Relaxed structures: Pm-3m HoTl(110) on P21/c As2Se3(010)

8 cells of HoTl(110) on 3 of As2Se3(010), with [1-1-1] along [201]; the film is strained by +0.2% and −0.8% in the plane and +0.6% along its normal. The learned potential PET-MAD placed the film on the substrate, for up to three pairs of terminations. DFT then relaxed up to 6 Å on each side of the interface, with the rest of the substrate held and the rest of the film rigid, and the same atoms of each slab alone.

The interface (60 As, 40 Ho, 90 Se and 40 Tl atoms), relaxed in r2SCAN+rVV10:
230
Lattice="-4.4156 12.1222 0 -12.9189 0 0 0 0 50.4" pbc="T T F"
Se -14.912 10.37 6.862
Se -10.605 10.37 6.862
Se -6.299 10.37 6.862
Se -10.54 4.961 7.018
Se -6.233 4.961 7.018
Se -1.927 4.961 7.018
As -13.372 12.05 7.711
As -9.066 12.05 7.711
As -4.759 12.05 7.711
As -13.285 3.297 7.854
As -8.979 3.297 7.854
As -4.673 3.297 7.854
Se -12.588 7.639 7.911
Se -8.281 7.639 7.911
Se -3.975 7.639 7.911
Se -10.387 1.573 8.85
Se -6.081 1.573 8.85
Se -1.774 1.573 8.85
As -15.48 9.346 8.945
As -11.174 9.346 8.945
As -6.867 9.346 8.945
As -11.174 6.024 9.064
As -6.867 6.024 9.064
As -2.561 6.024 9.064
Se -12.748 11.004 9.769
Se -8.441 11.004 9.769
Se -4.135 11.004 9.769
Se -12.702 4.325 9.946
Se -8.396 4.325 9.946
Se -4.09 4.325 9.946
Se -13.102 7.921 11.846
Se -8.796 7.921 11.846
Se -4.489 7.921 11.846
Se -13.048 1.185 12.131
Se -8.742 1.185 12.131
Se -4.435 1.185 12.131
As -14.61 6.195 12.694
As -10.304 6.195 12.694
As -5.997 6.195 12.694
As -10.311 2.859 12.912
As -6.005 2.859 12.912
As -1.698 2.859 12.912
Se -15.42 10.65 12.958
Se -11.113 10.65 12.958
Se -6.807 10.65 12.958
Se -13.212 4.589 13.919
Se -8.906 4.589 13.919
Se -4.599 4.589 13.919
As -12.519 8.92 13.965
As -8.212 8.92 13.965
As -3.906 8.92 13.965
As -12.402 0.134 14.183
As -8.096 0.134 14.183
As -3.79 0.134 14.183
Se -15.256 7.246 14.746
Se -10.949 7.246 14.746
Se -6.643 7.246 14.746
Se -10.894 1.86 15.031
Se -6.588 1.86 15.031
Se -2.281 1.86 15.031
Se -15.053 10.262 16.837
Se -10.747 10.262 16.837
Se -6.441 10.262 16.837
Se -10.692 4.877 17.122
Se -6.385 4.877 17.122
Se -2.079 4.877 17.122
As -13.545 11.988 17.685
As -9.239 11.988 17.685
As -4.932 11.988 17.685
As -13.428 3.203 17.903
As -9.122 3.203 17.903
As -4.816 3.203 17.903
Se -12.735 7.533 17.949
Se -8.429 7.533 17.949
Se -4.123 7.533 17.949
Se -10.527 1.472 18.91
Se -6.221 1.472 18.91
Se -1.915 1.472 18.91
As -15.636 9.264 18.956
As -11.33 9.264 18.956
As -7.024 9.264 18.956
As -11.337 5.927 19.174
As -7.031 5.927 19.174
As -2.725 5.927 19.174
Se -12.899 10.938 19.737
Se -8.593 10.938 19.737
Se -4.287 10.938 19.737
Se -12.845 4.201 20.022
Se -8.539 4.201 20.022
Se -4.233 4.201 20.022
Se -13.102 7.921 21.828
Se -8.796 7.921 21.828
Se -4.489 7.921 21.828
Se -13.048 1.185 22.113
Se -8.742 1.185 22.113
Se -4.435 1.185 22.113
As -14.61 6.195 22.676
As -10.304 6.195 22.676
As -5.997 6.195 22.676
As -10.311 2.859 22.894
As -6.005 2.859 22.894
As -1.698 2.859 22.894
Se -15.42 10.65 22.94
Se -11.113 10.65 22.94
Se -6.807 10.65 22.94
Se -13.212 4.589 23.901
Se -8.906 4.589 23.901
Se -4.599 4.589 23.901
As -12.519 8.92 23.947
As -8.212 8.92 23.947
As -3.906 8.92 23.947
As -12.402 0.134 24.165
As -8.096 0.134 24.165
As -3.79 0.134 24.165
Se -15.256 7.246 24.728
Se -10.949 7.246 24.728
Se -6.643 7.246 24.728
Se -10.894 1.86 25.013
Se -6.588 1.86 25.013
Se -2.281 1.86 25.013
Se -14.458 10.159 26.827
Se -6.421 9.407 26.992
Se -11.127 10.093 26.966
Se -5.841 4.604 27.353
As -3.997 3.266 27.484
As -12.782 11.744 27.469
Se -2.176 4.849 27.603
As -9.119 11.251 27.648
As -4.938 11.143 27.721
Se -3.721 7.809 27.787
Se -2.118 0.754 27.92
As -13.249 3.195 27.911
Se -11.342 4.782 28.037
Se -11.021 1.129 28.224
As -9.696 3.106 28.323
Se -8.794 7.323 28.777
As -15.014 9.008 28.922
As -7.859 9.507 28.913
Se -12.906 7.567 29.119
Ho -4.482 5.697 29.491
Se -5.261 0.383 29.685
As -11.459 9.283 29.868
Se -12.959 11.153 30.091
Se -4.674 11.084 30.311
Se -13.46 2.941 30.395
As -7.238 6.12 30.353
Ho -2.578 0.877 30.653
Se -9.139 2.69 30.808
Ho -11.396 1.106 30.934
Se -4.188 3.227 30.97
As -15.253 6.598 30.997
As -10.991 6.067 31.515
Ho -10.611 11.084 31.886
Ho -13.071 7.867 31.96
Tl -6.645 8.13 32.114
Ho -8.698 4.846 32.448
Ho -2.228 4.337 32.486
Tl -7.029 1.823 32.811
Tl -9.814 8.068 32.885
Tl -14.492 10.828 32.93
Tl -5.559 4.804 33.029
Ho -5.014 10.568 32.978
Se -7.901 11.464 32.986
Tl -3.391 7.831 33.085
Tl -0.698 1.607 33.231
Tl -12.041 4.397 33.289
Ho -8.759 9.582 35.143
Tl -12.049 9.465 35.184
Ho -8.873 0.375 35.307
Tl -9.881 3.385 35.328
Tl -14.29 6.305 35.288
Ho -2.505 0.441 35.418
Tl -7.924 6.43 35.379
Tl -12.03 0.209 35.453
Ho -6.762 3.401 35.537
Tl -3.555 3.454 35.454
Ho -11.079 6.433 35.466
Ho -4.691 6.449 35.509
Ho -15.255 9.319 35.525
Tl -5.783 0.376 35.58
Ho -13.166 3.282 35.71
Tl -5.75 9.448 35.709
Ho -10.957 1.779 38.14
Tl -7.728 1.779 38.14
Ho -4.498 1.779 38.14
Tl -1.268 1.779 38.14
Tl -12.061 4.81 38.14
Ho -8.832 4.81 38.14
Tl -5.602 4.81 38.14
Ho -2.372 4.81 38.14
Ho -13.165 7.84 38.14
Tl -9.935 7.84 38.14
Ho -6.706 7.84 38.14
Tl -3.476 7.84 38.14
Tl -14.269 10.871 38.14
Ho -11.039 10.871 38.14
Tl -7.81 10.871 38.14
Ho -4.58 10.871 38.14
Tl -12.016 0.264 40.821
Ho -8.788 0.264 40.818
Tl -5.557 0.264 40.821
Ho -2.329 0.264 40.818
Ho -13.122 3.295 40.818
Tl -9.891 3.294 40.821
Ho -6.662 3.295 40.818
Tl -3.431 3.294 40.821
Tl -14.224 6.325 40.821
Ho -10.996 6.325 40.818
Tl -7.765 6.325 40.821
Ho -4.537 6.325 40.818
Ho -15.33 9.356 40.818
Tl -12.098 9.355 40.821
Ho -8.87 9.356 40.818
Tl -5.639 9.355 40.821
Ho -10.957 1.767 43.52
Ho -4.497 1.767 43.52
Ho -8.831 4.798 43.52
Ho -2.372 4.798 43.52
Ho -13.165 7.828 43.52
Ho -6.705 7.828 43.52
Ho -11.039 10.859 43.52
Ho -4.579 10.859 43.52
Tl -7.722 1.766 43.634
Tl -1.262 1.766 43.634
Tl -12.055 4.797 43.634
Tl -5.596 4.797 43.634
Tl -9.929 7.827 43.634
Tl -3.47 7.827 43.634
Tl -14.263 10.858 43.634
Tl -7.803 10.858 43.634

The strained slab of Pm-3m HoTl(110) alone (40 Ho and 40 Tl atoms), relaxed in r2SCAN+rVV10:
80
Lattice="-4.4156 12.1222 0 -12.9189 0 0 0 0 25.6" pbc="T T F"
Tl -7.653 1.458 7.374
Tl -1.194 1.459 7.373
Tl -11.999 4.473 7.367
Tl -5.54 4.473 7.368
Tl -9.861 7.519 7.373
Tl -3.402 7.52 7.373
Tl -14.207 10.535 7.367
Tl -7.748 10.534 7.368
Ho -10.935 1.48 7.515
Ho -4.475 1.48 7.515
Ho -8.791 4.499 7.53
Ho -2.332 4.499 7.531
Ho -13.143 7.541 7.515
Ho -6.683 7.541 7.514
Ho -11 10.56 7.531
Ho -4.54 10.56 7.53
Tl -12.158 0.067 10.161
Ho -8.93 0.081 10.185
Tl -5.699 0.068 10.161
Ho -2.471 0.081 10.186
Ho -13.241 3.098 10.203
Tl -10.021 3.114 10.161
Ho -6.782 3.098 10.204
Tl -3.561 3.113 10.162
Tl -14.366 6.128 10.161
Ho -11.139 6.143 10.185
Tl -7.907 6.129 10.16
Ho -4.68 6.141 10.186
Ho -15.448 9.159 10.203
Tl -12.228 9.175 10.162
Ho -8.989 9.159 10.204
Tl -5.768 9.174 10.16
Ho -11.136 1.625 12.819
Tl -7.906 1.625 12.819
Ho -4.677 1.625 12.819
Tl -1.447 1.625 12.819
Tl -12.24 4.655 12.819
Ho -9.01 4.655 12.819
Tl -5.781 4.655 12.819
Ho -2.551 4.655 12.819
Ho -13.344 7.686 12.819
Tl -10.114 7.686 12.819
Ho -6.885 7.686 12.819
Tl -3.655 7.686 12.819
Tl -14.448 10.716 12.819
Ho -11.218 10.716 12.819
Tl -7.988 10.716 12.819
Ho -4.759 10.716 12.819
Tl -12.195 0.109 15.501
Ho -8.967 0.11 15.498
Tl -5.736 0.109 15.501
Ho -2.507 0.11 15.498
Ho -13.301 3.14 15.498
Tl -10.069 3.14 15.501
Ho -6.841 3.14 15.498
Tl -3.61 3.14 15.501
Tl -14.403 6.17 15.501
Ho -11.175 6.171 15.498
Tl -7.944 6.17 15.501
Ho -4.715 6.171 15.498
Ho -15.508 9.201 15.498
Tl -12.277 9.201 15.501
Ho -9.049 9.201 15.498
Tl -5.818 9.201 15.501
Ho -11.136 1.612 18.2
Ho -4.676 1.612 18.2
Ho -9.01 4.643 18.2
Ho -2.55 4.643 18.2
Ho -13.343 7.674 18.2
Ho -6.884 7.674 18.2
Ho -11.218 10.704 18.2
Ho -4.758 10.704 18.2
Tl -7.9 1.612 18.314
Tl -1.441 1.612 18.314
Tl -12.234 4.642 18.314
Tl -5.774 4.642 18.314
Tl -10.108 7.673 18.314
Tl -3.649 7.673 18.314
Tl -14.442 10.703 18.314
Tl -7.982 10.703 18.314
